Relaxed point defects in Bi2WO6 (Pca21)

Each is one defect in a periodic cell, named by the atoms that it adds and removes. Nearby atoms may have rearranged, and its site needn't be the most stable one. Unless it was free, the lattice is the bulk crystal's, which may come from another functional.

N in place of one O atom (Bi32NO95W16, charge -1), loosely relaxed in r2SCAN:
144
Lattice="0 0 -10.9997 10.9602 0 -5.4998 0 -16.569 0" pbc="T T T"
W 10.936 -4.141 -16.387
O 10.555 -2.361 -15.953
O 9.651 -8.274 -15.057
O 9.528 -16.56 -14.996
O 9.742 -12.746 -14.909
O 9.712 -4.472 -14.629
Bi 8.352 -9.575 -13.853
Bi 8.108 -15.279 -13.787
Bi 10.835 -1.262 -13.778
W 5.519 -12.436 -13.632
W 8.242 -4.139 -13.638
O 5.051 -10.652 -13.281
O 10.487 -10.622 -13.316
O 7.787 -5.915 -13.27
O 5.926 -14.214 -13.169
O 8.63 -2.359 -13.196
O 4.042 -8.287 -12.305
O 6.778 -8.292 -12.294
O 9.517 -8.28 -12.307
O 4.184 -16.555 -12.24
O 9.662 -16.561 -12.244
O 3.936 -12.768 -12.177
O 9.373 -12.752 -12.166
O 6.663 -3.807 -12.176
O 6.923 -0.002 -12.235
O 3.999 -4.481 -11.886
O 9.479 -4.48 -11.886
O 6.715 -12.078 -11.844
Bi 5.346 -9.561 -11.096
Bi 10.828 -9.592 -11.125
Bi 2.609 -7.034 -11.099
Bi 8.095 -7.032 -11.084
Bi 0.127 -15.286 -11.032
Bi 5.61 -15.285 -11.036
Bi 2.86 -1.257 -11.044
Bi 8.354 -1.259 -11.031
W 2.727 -12.433 -10.892
W 8.182 -12.43 -10.865
W 5.457 -4.138 -10.886
W 10.937 -4.141 -10.886
O 2.342 -14.215 -10.456
O 3.18 -10.656 -10.516
O 8.649 -10.652 -10.495
O 0.434 -5.917 -10.507
O 5.917 -5.911 -10.505
O 5.073 -2.357 -10.451
O 10.56 -2.357 -10.455
O 7.813 -14.22 -10.442
O 1.433 -8.302 -9.552
O 9.65 -8.294 -9.552
O 4.039 -16.555 -9.487
O 9.52 -16.551 -9.486
O 4.172 -8.283 -9.549
O 6.914 -8.298 -9.548
O 1.306 -0.004 -9.496
O 6.783 -0.005 -9.485
O 4.309 -12.767 -9.434
O 9.791 -12.769 -9.427
O 1.566 -3.801 -9.432
O 7.049 -3.794 -9.433
O 1.475 -12.099 -9.168
O 6.966 -12.119 -9.095
O 4.233 -4.467 -9.127
O 9.713 -4.468 -9.13
Bi 2.608 -15.28 -8.286
Bi 8.088 -15.283 -8.282
Bi 2.871 -9.567 -8.334
Bi 8.341 -9.568 -8.337
Bi 0.125 -7.023 -8.344
Bi 5.605 -7.026 -8.336
Bi 5.35 -1.264 -8.282
Bi 10.836 -1.252 -8.285
W 0.048 -12.418 -8.117
W 5.476 -12.439 -8.105
W 2.761 -4.14 -8.137
W 8.243 -4.137 -8.139
O 0.357 -14.25 -7.762
O 10.529 -10.653 -7.769
O 5.061 -10.638 -7.773
O 2.308 -5.918 -7.772
O 7.784 -5.913 -7.776
O 5.887 -14.232 -7.695
O 3.143 -2.358 -7.692
O 8.627 -2.358 -7.69
O 1.304 -8.307 -6.811
O 4.039 -8.285 -6.801
O 6.778 -8.296 -6.802
O 9.52 -8.282 -6.802
O 1.437 -0.002 -6.751
O 4.174 -16.555 -6.741
O 9.656 -16.556 -6.735
O 3.96 -12.753 -6.682
O 9.424 -12.761 -6.66
O 1.184 -3.812 -6.675
O 6.663 -3.808 -6.675
O 6.914 -0.005 -6.736
N 1.23 -12.105 -6.44
O 6.756 -12.105 -6.37
O 3.997 -4.48 -6.385
O 9.479 -4.483 -6.387
Bi 0.154 -15.244 -5.562
Bi 5.327 -9.584 -5.59
Bi 10.823 -9.56 -5.586
Bi 2.603 -7.036 -5.585
Bi 8.08 -7.027 -5.587
Bi 5.604 -15.27 -5.541
Bi 2.864 -1.261 -5.535
Bi 8.34 -1.265 -5.532
W 2.645 -12.415 -5.431
W 8.22 -12.432 -5.362
W 5.454 -4.137 -5.386
O 2.31 -14.245 -4.972
O 7.809 -14.223 -4.954
O 3.186 -10.628 -5.004
O 8.643 -10.63 -5.027
O 0.432 -5.919 -5.014
O 5.912 -5.912 -5.01
O 5.073 -2.355 -4.953
O 1.429 -8.311 -4.06
O 4.173 -8.276 -4.053
O 6.911 -8.288 -4.051
O 1.298 -16.567 -4.001
O 4.044 -16.555 -3.991
O 6.787 0.002 -3.984
O 4.352 -12.811 -3.913
O 1.567 -3.803 -3.933
O 7.047 -3.798 -3.933
O 1.498 -12.103 -3.624
O 7 -12.094 -3.611
O 4.233 -4.468 -3.629
Bi 2.876 -9.594 -2.879
Bi 2.606 -15.26 -2.829
Bi 0.12 -7.043 -2.845
Bi 5.605 -7.024 -2.835
Bi 5.359 -1.256 -2.779
W 0.026 -12.43 -2.634
W 2.763 -4.14 -2.638
O 2.311 -5.919 -2.275
O 0.408 -14.217 -2.2
O 3.145 -2.358 -2.196
O 1.293 -8.299 -1.3
O 1.435 -16.565 -1.247
O 1.185 -3.813 -1.175
O 1.274 -12.093 -0.9

N in place of one O atom (Bi32NO95W16, charge +1), loosely relaxed in r2SCAN:
144
Lattice="0 0 -10.9997 10.9602 0 -5.4998 0 -16.569 0" pbc="T T T"
W 10.924 -4.138 -16.387
O 10.554 -2.357 -15.954
O 9.602 -8.245 -15.056
O 9.527 -16.543 -14.978
O 9.754 -12.928 -14.844
O 9.699 -4.478 -14.637
Bi 8.063 -15.276 -13.8
Bi 8.276 -9.483 -13.816
Bi 10.853 -1.24 -13.763
W 10.936 -12.214 -13.679
W 5.524 -12.403 -13.632
W 8.232 -4.137 -13.645
O 10.57 -10.481 -13.426
O 5.062 -10.631 -13.255
O 7.761 -5.913 -13.279
O 5.884 -14.202 -13.222
O 8.619 -2.357 -13.2
O 4.014 -8.29 -12.305
O 6.762 -8.268 -12.31
O 9.503 -8.246 -12.28
O 6.922 -0.011 -12.259
O 9.68 -16.536 -12.219
O 3.965 -12.769 -12.177
O 9.435 -12.619 -12.199
O 6.659 -3.813 -12.173
O 4.19 -0.014 -12.232
O 6.752 -12.076 -11.9
O 3.988 -4.478 -11.885
O 9.473 -4.485 -11.894
Bi 0.134 -15.292 -11.057
Bi 5.339 -9.562 -11.091
Bi 2.595 -7.006 -11.077
Bi 8.057 -6.98 -11.094
Bi 8.351 -1.282 -11.054
Bi 5.628 -15.301 -11.047
Bi 10.834 -9.455 -11.006
Bi 2.878 -1.303 -11.036
W 2.736 -12.434 -10.918
W 8.207 -12.406 -10.885
W 5.448 -4.144 -10.89
W 10.928 -4.136 -10.893
O 2.327 -14.19 -10.457
O 7.86 -14.203 -10.511
O 3.201 -10.659 -10.514
O 8.63 -10.628 -10.466
O 0.427 -5.921 -10.521
O 5.893 -5.926 -10.519
O 5.075 -2.359 -10.452
O 10.552 -2.361 -10.45
O 1.41 -8.284 -9.558
O 4.16 -8.267 -9.561
O 6.912 -8.285 -9.544
O 9.648 -8.252 -9.536
O 4.084 -0.012 -9.496
O 6.809 -0.016 -9.504
O 9.55 -0.027 -9.472
O 1.305 -16.531 -9.441
O 4.266 -12.791 -9.402
O 9.765 -12.771 -9.429
O 1.559 -3.808 -9.438
O 7.032 -3.812 -9.431
O 1.388 -12.022 -9.253
O 6.94 -12.123 -9.156
O 4.227 -4.474 -9.132
O 9.703 -4.466 -9.129
Bi 5.597 -7.006 -8.351
Bi 2.733 -15.351 -8.256
Bi 8.091 -15.303 -8.269
Bi 8.326 -9.566 -8.349
Bi 2.858 -9.543 -8.349
Bi 0.101 -7.002 -8.349
Bi 5.401 -1.305 -8.296
Bi 10.817 -1.334 -8.231
W 5.482 -12.453 -8.128
W 2.756 -4.138 -8.145
W 8.232 -4.146 -8.138
O 5.026 -10.669 -7.771
O 10.529 -10.662 -7.784
O 2.301 -5.918 -7.771
O 7.786 -5.93 -7.778
O 5.946 -14.243 -7.726
O 3.146 -2.358 -7.708
O 8.607 -2.364 -7.691
O 0.833 -13.758 -7.217
O 1.28 -8.26 -6.788
O 4.022 -8.26 -6.82
O 6.752 -8.31 -6.784
O 9.509 -8.264 -6.801
O 4.182 -0.014 -6.769
O 1.432 -16.541 -6.715
O 1.179 -3.81 -6.678
O 6.652 -3.831 -6.679
O 6.925 -0.015 -6.747
O 9.655 -0.006 -6.735
O 4.076 -12.872 -6.623
O 9.45 -12.79 -6.637
N 1.262 -12.535 -6.562
O 6.795 -12.06 -6.416
O 3.982 -4.479 -6.385
O 9.468 -4.483 -6.389
Bi 5.61 -15.287 -5.556
Bi 5.309 -9.547 -5.624
Bi 10.8 -9.538 -5.591
Bi 2.594 -6.983 -5.606
Bi 8.068 -7.01 -5.594
Bi 2.874 -1.292 -5.543
Bi 8.345 -1.271 -5.508
W 2.766 -12.53 -5.385
W 8.208 -12.446 -5.384
W 5.443 -4.143 -5.389
Bi 0.116 -15.387 -5.346
O 2.93 -10.705 -5.236
O 7.766 -14.227 -4.976
O 8.725 -10.703 -4.96
O 0.426 -5.91 -4.995
O 5.885 -5.922 -5.002
O 5.068 -2.354 -4.971
O 2.407 -14.302 -4.891
O 1.385 -8.281 -4.051
O 4.12 -8.292 -4.062
O 6.863 -8.298 -4.059
O 4.041 -0.018 -3.99
O 6.779 -0.01 -4
O 4.315 -12.681 -3.937
O 1.564 -3.791 -3.934
O 7.035 -3.795 -3.938
O 1.31 -0.072 -3.937
O 1.471 -12.152 -3.678
O 6.988 -12.091 -3.633
O 4.228 -4.455 -3.625
Bi 5.559 -7.003 -2.854
Bi 2.645 -15.332 -2.751
Bi 2.816 -9.51 -2.798
Bi 0.11 -6.972 -2.82
Bi 5.36 -1.291 -2.796
W 0.029 -12.442 -2.652
W 2.753 -4.135 -2.637
O 2.303 -5.916 -2.282
O 0.41 -14.237 -2.217
O 3.136 -2.356 -2.176
O 1.316 -8.296 -1.326
O 1.171 -3.815 -1.181
O 1.434 -0.039 -1.218
O 1.309 -12.083 -0.958

N in place of one O atom (Bi32NO95W16, charge +3), loosely relaxed in r2SCAN:
144
Lattice="0 0 -10.9997 10.9602 0 -5.4998 0 -16.569 0" pbc="T T T"
W 10.932 -4.145 -16.381
O 10.532 -2.404 -15.945
O 9.622 -8.216 -15.075
O 9.52 -0.007 -15.011
O 9.751 -12.738 -14.908
O 9.703 -4.579 -14.659
Bi 8.343 -9.543 -13.85
Bi 8.099 -15.294 -13.804
Bi 5.63 -7.011 -13.784
Bi 10.841 -1.253 -13.764
W 5.485 -12.442 -13.646
W 8.264 -4.171 -13.625
O 4.943 -10.643 -13.318
O 7.782 -5.945 -13.255
O 5.902 -14.2 -13.2
O 10.53 -10.641 -13.229
O 8.692 -2.413 -13.204
O 4.149 -16.556 -12.261
O 9.648 -16.559 -12.264
O 4.063 -8.294 -12.314
O 6.802 -8.301 -12.309
O 9.536 -8.27 -12.315
O 6.902 -0.011 -12.259
O 9.417 -12.758 -12.158
O 6.747 -3.807 -12.156
O 3.958 -12.764 -12.136
O 4.07 -4.439 -11.968
O 6.761 -12.036 -11.929
O 9.55 -4.573 -11.927
Bi 5.391 -9.582 -11.103
Bi 2.625 -7.035 -11.112
Bi 8.123 -6.998 -11.09
Bi 2.852 -1.267 -11.057
Bi 0.115 -15.288 -11.028
Bi 5.578 -15.304 -11.047
Bi 10.662 -9.575 -11.028
Bi 8.315 -1.246 -11.049
W 2.711 -12.45 -10.884
W 8.188 -12.438 -10.9
W 10.947 -4.168 -10.852
W 5.485 -4.116 -10.912
O 10.626 -2.419 -10.65
O 2.313 -14.214 -10.472
O 7.792 -14.198 -10.491
O 3.178 -10.645 -10.483
O 8.705 -10.619 -10.537
O 0.392 -6.01 -10.542
O 5.918 -5.916 -10.531
O 5.105 -2.336 -10.496
O 4.205 -8.336 -9.575
O 6.911 -8.314 -9.582
O 4.036 -16.565 -9.514
O 1.431 -8.314 -9.45
O 9.616 -8.305 -9.468
O 1.302 -0.009 -9.511
O 6.785 -0.016 -9.512
O 9.534 -0.015 -9.511
O 4.272 -12.775 -9.401
O 9.738 -12.76 -9.413
O 1.485 -3.945 -9.36
O 7.052 -3.793 -9.431
O 1.47 -12.078 -9.155
O 6.941 -12.062 -9.181
O 9.735 -4.546 -9.211
O 4.215 -4.43 -9.208
Bi 2.925 -9.673 -8.451
Bi 0.069 -6.903 -8.542
Bi 5.623 -6.999 -8.429
Bi 2.609 -15.306 -8.287
Bi 8.101 -15.313 -8.296
Bi 8.286 -9.592 -8.311
Bi 5.347 -1.265 -8.314
W 8.272 -4.147 -8.173
Bi 10.866 -1.214 -8.23
W 0.015 -12.418 -8.136
W 5.505 -12.437 -8.145
Bi 10.915 -6.995 -8.102
W 2.786 -4.171 -8.145
O 5.024 -10.634 -7.789
O 7.802 -5.927 -7.816
O 0.401 -14.201 -7.712
O 5.915 -14.203 -7.727
O 10.507 -10.657 -7.74
O 2.5 -6.008 -7.729
O 3.056 -2.386 -7.725
O 8.699 -2.391 -7.742
O 3.961 -8.288 -6.788
O 6.745 -8.296 -6.826
O 9.485 -8.306 -6.777
O 4.164 0 -6.767
O 6.921 -0.008 -6.767
O 9.661 -0.003 -6.758
O 6.803 -3.79 -6.65
O 1.427 -0.003 -6.749
O 3.962 -12.761 -6.649
O 9.417 -12.766 -6.648
O 1.291 -4.064 -6.572
O 9.539 -4.514 -6.453
O 4.13 -4.396 -6.466
O 1.288 -12.091 -6.414
O 6.753 -12.062 -6.426
Bi 5.598 -15.304 -5.55
Bi 5.333 -9.591 -5.62
Bi 10.801 -9.619 -5.594
Bi 8.006 -7.009 -5.586
Bi 3.206 -6.657 -5.628
Bi 0.112 -15.284 -5.548
Bi 8.323 -1.261 -5.532
Bi 2.852 -1.246 -5.531
W 2.717 -12.438 -5.391
W 8.189 -12.419 -5.391
W 5.557 -4.071 -5.394
N 1.058 -7.425 -5.316
O 2.319 -14.218 -4.97
O 7.793 -14.193 -4.953
O 3.199 -10.665 -4.982
O 8.651 -10.629 -5.027
O 0.286 -6.295 -5.025
O 5.849 -5.913 -5.048
O 5.136 -2.317 -4.973
O 6.891 -8.29 -4.05
O 4.175 -8.242 -4.076
O 1.307 -16.566 -4.013
O 4.043 -16.539 -4.014
O 1.325 -8.042 -4.011
O 6.785 -0.01 -4.01
O 4.272 -12.813 -3.907
O 1.459 -3.988 -3.885
O 7.049 -3.828 -3.913
O 1.457 -12.099 -3.658
O 6.92 -12.064 -3.664
O 4.179 -4.449 -3.708
Bi 2.957 -9.573 -2.872
Bi 2.604 -15.27 -2.817
Bi 5.336 -1.25 -2.79
W 0.006 -12.432 -2.644
W 2.759 -4.17 -2.635
O 3.078 -2.364 -2.263
O 0.399 -14.208 -2.204
O 2.342 -5.933 -2.183
O 1.261 -8.296 -1.287
O 1.4 -0.016 -1.264
O 1.24 -3.83 -1.1
O 1.289 -12.082 -0.916

N in place of one O atom (Bi32NO95W16, atomic moments summing to 0.7 μB), loosely relaxed in r2SCAN:
144
Lattice="0 0 -10.9997 10.9602 0 -5.4998 0 -16.569 0" pbc="T T T"
W 10.937 -4.141 -16.387
O 10.558 -2.359 -15.955
O 9.65 -8.275 -15.053
O 9.528 -16.558 -14.994
O 9.737 -12.781 -14.924
O 9.712 -4.471 -14.632
Bi 8.094 -15.279 -13.797
Bi 8.34 -9.555 -13.846
Bi 10.838 -1.267 -13.786
W 5.519 -12.422 -13.626
W 8.244 -4.14 -13.639
O 5.054 -10.641 -13.268
O 10.54 -10.624 -13.295
O 7.787 -5.919 -13.273
O 5.91 -14.207 -13.189
O 8.628 -2.358 -13.198
O 4.039 -8.281 -12.301
O 6.783 -8.293 -12.302
O 9.519 -8.274 -12.301
O 4.176 -16.558 -12.244
O 9.659 -16.56 -12.243
O 3.941 -12.765 -12.173
O 9.363 -12.735 -12.195
O 6.67 -3.813 -12.172
O 6.919 -0.003 -12.245
O 6.716 -12.074 -11.857
O 4.004 -4.485 -11.889
O 9.483 -4.483 -11.89
Bi 5.351 -9.562 -11.092
Bi 10.816 -9.54 -11.083
Bi 2.608 -7.017 -11.087
Bi 8.087 -7.016 -11.091
Bi 0.124 -15.291 -11.039
Bi 5.612 -15.288 -11.038
Bi 2.87 -1.277 -11.034
Bi 8.344 -1.271 -11.04
W 2.725 -12.432 -10.896
W 8.188 -12.425 -10.881
W 5.458 -4.142 -10.887
W 10.938 -4.141 -10.887
O 2.342 -14.211 -10.456
O 7.819 -14.212 -10.454
O 3.184 -10.654 -10.517
O 8.656 -10.646 -10.5
O 0.435 -5.92 -10.511
O 5.914 -5.92 -10.51
O 5.075 -2.359 -10.456
O 10.557 -2.36 -10.453
O 1.431 -8.296 -9.554
O 4.175 -8.275 -9.554
O 9.658 -8.281 -9.551
O 4.05 -16.562 -9.492
O 9.53 -16.563 -9.494
O 6.919 -8.294 -9.546
O 1.306 -0.001 -9.488
O 6.791 -0.007 -9.494
O 4.301 -12.767 -9.421
O 9.804 -12.769 -9.446
O 1.566 -3.803 -9.431
O 7.045 -3.804 -9.429
O 1.455 -12.084 -9.188
O 6.971 -12.104 -9.114
O 4.233 -4.473 -9.132
O 9.712 -4.47 -9.13
Bi 2.628 -15.3 -8.283
Bi 8.092 -15.287 -8.286
Bi 2.872 -9.555 -8.348
Bi 8.348 -9.569 -8.345
Bi 0.127 -7.016 -8.342
Bi 5.608 -7.015 -8.344
Bi 5.363 -1.273 -8.286
Bi 10.83 -1.282 -8.282
W 0.019 -12.403 -8.153
W 5.494 -12.437 -8.121
W 2.764 -4.142 -8.14
W 8.243 -4.141 -8.138
O 10.534 -10.656 -7.781
O 5.048 -10.649 -7.769
O 2.309 -5.92 -7.773
O 7.79 -5.922 -7.772
O 0.413 -14.192 -7.684
O 5.908 -14.229 -7.71
O 3.151 -2.361 -7.698
O 8.625 -2.359 -7.695
O 1.3 -8.296 -6.8
O 4.04 -8.278 -6.804
O 6.777 -8.3 -6.795
O 9.524 -8.278 -6.804
O 4.178 -16.564 -6.749
O 9.66 -16.564 -6.74
O 3.992 -12.792 -6.654
O 9.417 -12.763 -6.673
O 1.19 -3.812 -6.672
O 6.668 -3.816 -6.673
O 1.438 -0.006 -6.741
O 6.919 -0.008 -6.745
N 1.233 -12.187 -6.432
O 6.753 -12.09 -6.387
O 4.002 -4.484 -6.388
O 9.481 -4.483 -6.389
Bi 5.347 -9.556 -5.602
Bi 10.821 -9.56 -5.592
Bi 2.605 -7.018 -5.592
Bi 8.088 -7.02 -5.59
Bi 0.122 -15.313 -5.518
Bi 5.61 -15.281 -5.549
Bi 2.869 -1.277 -5.539
Bi 8.344 -1.271 -5.533
W 2.727 -12.454 -5.386
W 8.21 -12.433 -5.382
W 5.457 -4.143 -5.387
O 3.107 -10.645 -5.086
O 2.326 -14.238 -4.966
O 7.797 -14.219 -4.965
O 8.657 -10.645 -5.021
O 0.433 -5.919 -5.007
O 5.914 -5.92 -5.007
O 5.078 -2.359 -4.957
O 1.428 -8.3 -4.053
O 4.166 -8.284 -4.054
O 6.908 -8.3 -4.053
O 4.043 -16.566 -3.993
O 1.306 -0.021 -3.986
O 6.784 -0.003 -3.995
O 4.329 -12.763 -3.911
O 1.567 -3.801 -3.93
O 7.045 -3.802 -3.93
O 1.514 -12.116 -3.621
O 6.986 -12.09 -3.622
O 4.232 -4.471 -3.632
Bi 2.616 -15.311 -2.777
Bi 2.86 -9.543 -2.822
Bi 0.124 -7.015 -2.841
Bi 5.604 -7.018 -2.842
Bi 5.361 -1.27 -2.789
W 0.034 -12.435 -2.644
W 2.764 -4.141 -2.638
O 2.309 -5.92 -2.274
O 0.409 -14.221 -2.202
O 3.149 -2.361 -2.192
O 1.31 -8.301 -1.308
O 1.188 -3.814 -1.174
O 1.439 -0.008 -1.239
O 1.276 -12.091 -0.908

N in place of one O atom (Bi32NO95W16, charge +2, atomic moments summing to 0.7 μB), loosely relaxed in r2SCAN:
144
Lattice="0 0 -10.9997 10.9602 0 -5.4998 0 -16.569 0" pbc="T T T"
W 10.919 -4.131 -16.406
O 10.55 -2.349 -15.975
O 9.508 -16.565 -14.997
O 9.621 -8.309 -15.049
O 9.691 -4.463 -14.657
O 10.092 -13.369 -14.576
Bi 8.094 -15.32 -13.778
Bi 8.299 -9.519 -13.771
Bi 10.83 -1.266 -13.783
W 5.434 -12.433 -13.668
W 8.223 -4.142 -13.662
O 5.831 -14.221 -13.285
O 10.577 -10.652 -13.306
O 7.77 -5.924 -13.304
O 5.015 -10.668 -13.244
O 8.595 -2.363 -13.205
O 4.02 -8.255 -12.288
O 6.764 -8.278 -12.318
O 9.493 -8.241 -12.315
O 6.894 -0.031 -12.268
O 9.642 -16.56 -12.249
O 6.65 -3.831 -12.184
O 4.167 -0.051 -12.245
O 4.014 -12.804 -12.094
O 9.555 -12.778 -12.072
O 6.856 -12.114 -12.096
O 3.98 -4.487 -11.894
O 9.471 -4.494 -11.913
Bi 5.605 -15.309 -11.073
Bi 5.342 -9.549 -11.075
Bi 2.589 -6.952 -11.063
Bi 8.049 -6.969 -11.104
Bi 2.849 -1.339 -11.054
Bi 8.326 -1.299 -11.07
Bi 10.837 -9.447 -11.024
W 2.714 -12.44 -10.908
W 8.199 -12.439 -10.934
W 5.44 -4.15 -10.898
W 10.918 -4.139 -10.905
O 2.259 -14.204 -10.484
O 7.759 -14.21 -10.515
O 3.192 -10.655 -10.541
O 8.625 -10.66 -10.529
O 0.411 -5.917 -10.543
O 5.885 -5.936 -10.523
O 5.068 -2.367 -10.461
O 10.534 -2.366 -10.478
O 1.385 -8.263 -9.586
O 6.901 -8.286 -9.557
O 4.17 -8.237 -9.579
O 1.273 -16.556 -9.471
O 9.619 -8.218 -9.54
O 4.043 -0.014 -9.497
O 6.77 -0.019 -9.51
O 9.531 -0.029 -9.5
O 4.192 -12.85 -9.357
O 1.551 -3.809 -9.447
O 7.02 -3.833 -9.444
O 9.608 -12.814 -9.327
O 6.822 -12.059 -9.308
O 1.504 -12.036 -9.16
O 4.217 -4.483 -9.143
O 9.697 -4.461 -9.142
Bi 8.343 -9.561 -8.376
Bi 2.852 -9.531 -8.369
Bi 5.601 -6.981 -8.367
Bi 2.69 -15.376 -8.3
Bi 8.077 -15.325 -8.289
Bi 0.083 -6.984 -8.35
Bi 5.376 -1.304 -8.304
W 10.936 -12.474 -8.177
W 5.475 -12.432 -8.185
W 8.222 -4.152 -8.152
W 2.746 -4.146 -8.154
Bi 10.791 -1.345 -8.241
W 0.144 -12.359 -8.015
O 4.96 -10.694 -7.757
O 10.546 -10.687 -7.82
O 2.289 -5.928 -7.792
O 7.798 -5.941 -7.778
O 5.956 -14.157 -7.669
O 3.141 -2.369 -7.707
O 8.572 -2.364 -7.718
O 1.39 -16.558 -6.754
O 4.149 -16.564 -6.777
O 4.023 -8.27 -6.801
O 6.781 -8.3 -6.798
O 9.516 -8.309 -6.784
O 1.255 -8.226 -6.807
O 6.888 -0.022 -6.754
O 9.615 -0.018 -6.768
O 1.186 -13.246 -6.732
O 1.18 -3.826 -6.684
O 6.643 -3.842 -6.694
O 3.983 -12.863 -6.577
O 9.531 -12.827 -6.588
O 6.905 -11.929 -6.554
O 3.979 -4.509 -6.401
O 9.462 -4.467 -6.407
N 2.092 -10.897 -6.053
Bi 5.386 -9.487 -5.596
Bi 10.85 -9.539 -5.564
Bi 2.596 -6.973 -5.618
Bi 8.107 -7.005 -5.604
Bi 2.855 -1.303 -5.562
Bi 5.584 -15.353 -5.511
Bi 8.326 -1.284 -5.53
Bi 0.111 -15.417 -5.361
W 2.703 -12.727 -5.357
W 8.189 -12.466 -5.439
W 5.437 -4.16 -5.405
O 3.036 -10.668 -5.174
O 7.815 -14.205 -4.966
O 0.416 -5.916 -4.99
O 5.901 -5.938 -5.016
O 5.045 -2.373 -4.991
O 2.377 -14.48 -4.92
O 8.881 -10.917 -4.751
O 1.398 -8.282 -4.05
O 6.894 -8.314 -4.071
O 4.139 -8.293 -4.04
O 4.043 -0.05 -3.998
O 6.78 -0.033 -4.012
O 4.075 -12.736 -3.87
O 1.327 -12.213 -3.883
O 1.559 -3.791 -3.946
O 7.02 -3.8 -3.948
O 1.281 -0.104 -3.948
O 6.758 -12.106 -3.835
O 4.222 -4.478 -3.641
Bi 5.586 -6.987 -2.871
Bi 0.108 -6.951 -2.847
Bi 5.359 -1.322 -2.801
Bi 2.635 -15.401 -2.716
Bi 2.819 -9.459 -2.704
W 2.749 -4.144 -2.655
O 0.425 -14.248 -2.258
O 2.291 -5.92 -2.287
O 3.144 -2.369 -2.19
O 1.331 -8.281 -1.316
O 1.173 -3.809 -1.192
O 1.408 -0.086 -1.235
O 1.353 -12.092 -1.032
Bi 0.106 -15.306 -0.055

Sb in place of one W atom (Bi32O96SbW15, charge -1), loosely relaxed in r2SCAN:
144
Lattice="0 0 -10.9997 10.9602 0 -5.4998 0 -16.569 0" pbc="T T T"
Sb 10.948 -4.139 -16.319
O 10.518 -2.276 -16.028
O 9.654 -8.272 -15.051
O 9.518 -16.564 -14.995
O 9.783 -12.767 -14.933
O 9.734 -4.485 -14.614
Bi 8.09 -15.305 -13.785
Bi 8.331 -9.535 -13.845
Bi 10.83 -1.293 -13.827
W 5.502 -12.433 -13.642
W 8.236 -4.138 -13.627
O 5.049 -10.656 -13.281
O 10.532 -10.652 -13.274
O 7.786 -5.914 -13.267
O 5.888 -14.211 -13.19
O 8.631 -2.358 -13.204
O 4.041 -8.28 -12.308
O 6.782 -8.284 -12.29
O 9.518 -8.268 -12.304
O 4.181 -16.562 -12.244
O 3.925 -12.76 -12.178
O 9.409 -12.757 -12.174
O 6.71 -3.806 -12.151
O 6.93 -0.002 -12.23
O 9.663 -0.007 -12.248
O 6.743 -12.086 -11.895
O 4.042 -4.451 -11.864
O 9.475 -4.478 -11.882
Bi 5.341 -9.546 -11.087
Bi 10.825 -9.544 -11.098
Bi 2.581 -6.977 -11.097
Bi 8.09 -7.011 -11.078
Bi 2.854 -1.32 -11.087
Bi 0.123 -15.31 -11.035
Bi 5.598 -15.312 -11.031
Bi 8.352 -1.274 -11.026
W 2.714 -12.433 -10.89
W 8.196 -12.429 -10.889
W 5.497 -4.134 -10.856
W 10.937 -4.141 -10.883
O 0.437 -6.006 -10.605
O 2.334 -14.216 -10.46
O 7.813 -14.207 -10.456
O 3.17 -10.657 -10.514
O 8.652 -10.65 -10.509
O 5.919 -5.925 -10.5
O 10.552 -2.36 -10.45
O 5.102 -2.349 -10.438
O 1.438 -8.291 -9.556
O 6.916 -8.296 -9.552
O 4.183 -8.292 -9.544
O 9.653 -8.272 -9.549
O 1.302 -0.016 -9.498
O 4.044 -0.01 -9.489
O 6.788 -0.014 -9.492
O 9.522 -0.002 -9.489
O 4.301 -12.77 -9.435
O 9.783 -12.767 -9.431
O 1.551 -3.79 -9.426
O 7.049 -3.83 -9.363
O 1.49 -12.105 -9.135
O 6.967 -12.093 -9.138
O 4.23 -4.462 -9.119
O 9.717 -4.477 -9.13
Bi 0.127 -6.997 -8.378
Bi 2.623 -15.32 -8.293
Bi 8.1 -15.31 -8.276
Bi 2.87 -9.553 -8.337
Bi 8.346 -9.553 -8.339
Bi 5.618 -7.005 -8.336
Bi 5.363 -1.277 -8.284
Bi 10.839 -1.292 -8.262
W 0.021 -12.431 -8.14
W 5.5 -12.43 -8.143
W 8.295 -4.168 -8.067
W 2.766 -4.141 -8.123
O 5.046 -10.654 -7.771
O 10.533 -10.651 -7.774
O 7.747 -5.963 -7.795
O 2.313 -5.919 -7.779
O 0.403 -14.212 -7.696
O 5.888 -14.208 -7.704
O 3.144 -2.362 -7.688
O 8.639 -2.362 -7.679
O 1.294 -8.283 -6.805
O 4.031 -8.282 -6.789
O 6.778 -8.292 -6.803
O 9.527 -8.266 -6.807
O 6.916 -0.005 -6.754
O 9.649 -16.559 -6.747
O 3.927 -12.764 -6.678
O 9.409 -12.756 -6.676
O 1.17 -3.814 -6.687
O 1.438 -0.014 -6.746
O 4.172 0.001 -6.736
O 6.62 -3.824 -6.642
O 1.261 -12.091 -6.391
O 6.743 -12.088 -6.395
O 9.372 -4.595 -6.386
O 3.95 -4.475 -6.365
Bi 5.359 -9.538 -5.581
Bi 10.826 -9.544 -5.585
Bi 2.598 -7.016 -5.581
Bi 8.106 -6.951 -5.634
Bi 0.121 -15.311 -5.543
Bi 5.611 -15.307 -5.538
Bi 2.858 -1.271 -5.523
Bi 8.369 -1.311 -5.542
W 2.718 -12.431 -5.391
W 8.198 -12.428 -5.391
W 5.413 -4.142 -5.354
O 2.334 -14.214 -4.955
O 7.819 -14.209 -4.96
O 3.175 -10.659 -5.01
O 8.651 -10.649 -5.014
O 0.433 -5.917 -5.006
O 5.889 -5.917 -4.992
O 5.064 -2.347 -4.939
O 4.165 -8.271 -4.051
O 4.043 -16.558 -3.994
O 6.773 -16.561 -3.987
O 1.432 -8.29 -4.046
O 6.902 -8.282 -4.041
O 1.304 -0.013 -3.992
O 4.305 -12.778 -3.934
O 1.565 -3.793 -3.948
O 7.043 -3.8 -3.918
O 1.49 -12.106 -3.633
O 6.97 -12.103 -3.638
O 4.199 -4.45 -3.592
Bi 2.614 -15.3 -2.791
Bi 2.864 -9.551 -2.83
Bi 0.128 -7.006 -2.818
Bi 5.594 -7.004 -2.836
Bi 5.343 -1.287 -2.787
W 0.022 -12.431 -2.639
W 2.693 -4.107 -2.588
O 2.305 -5.912 -2.254
O 0.405 -14.213 -2.196
O 3.207 -2.31 -2.234
O 1.312 -8.301 -1.306
O 1.436 -0.015 -1.25
O 1.276 -3.659 -1.201
O 1.258 -12.091 -0.891
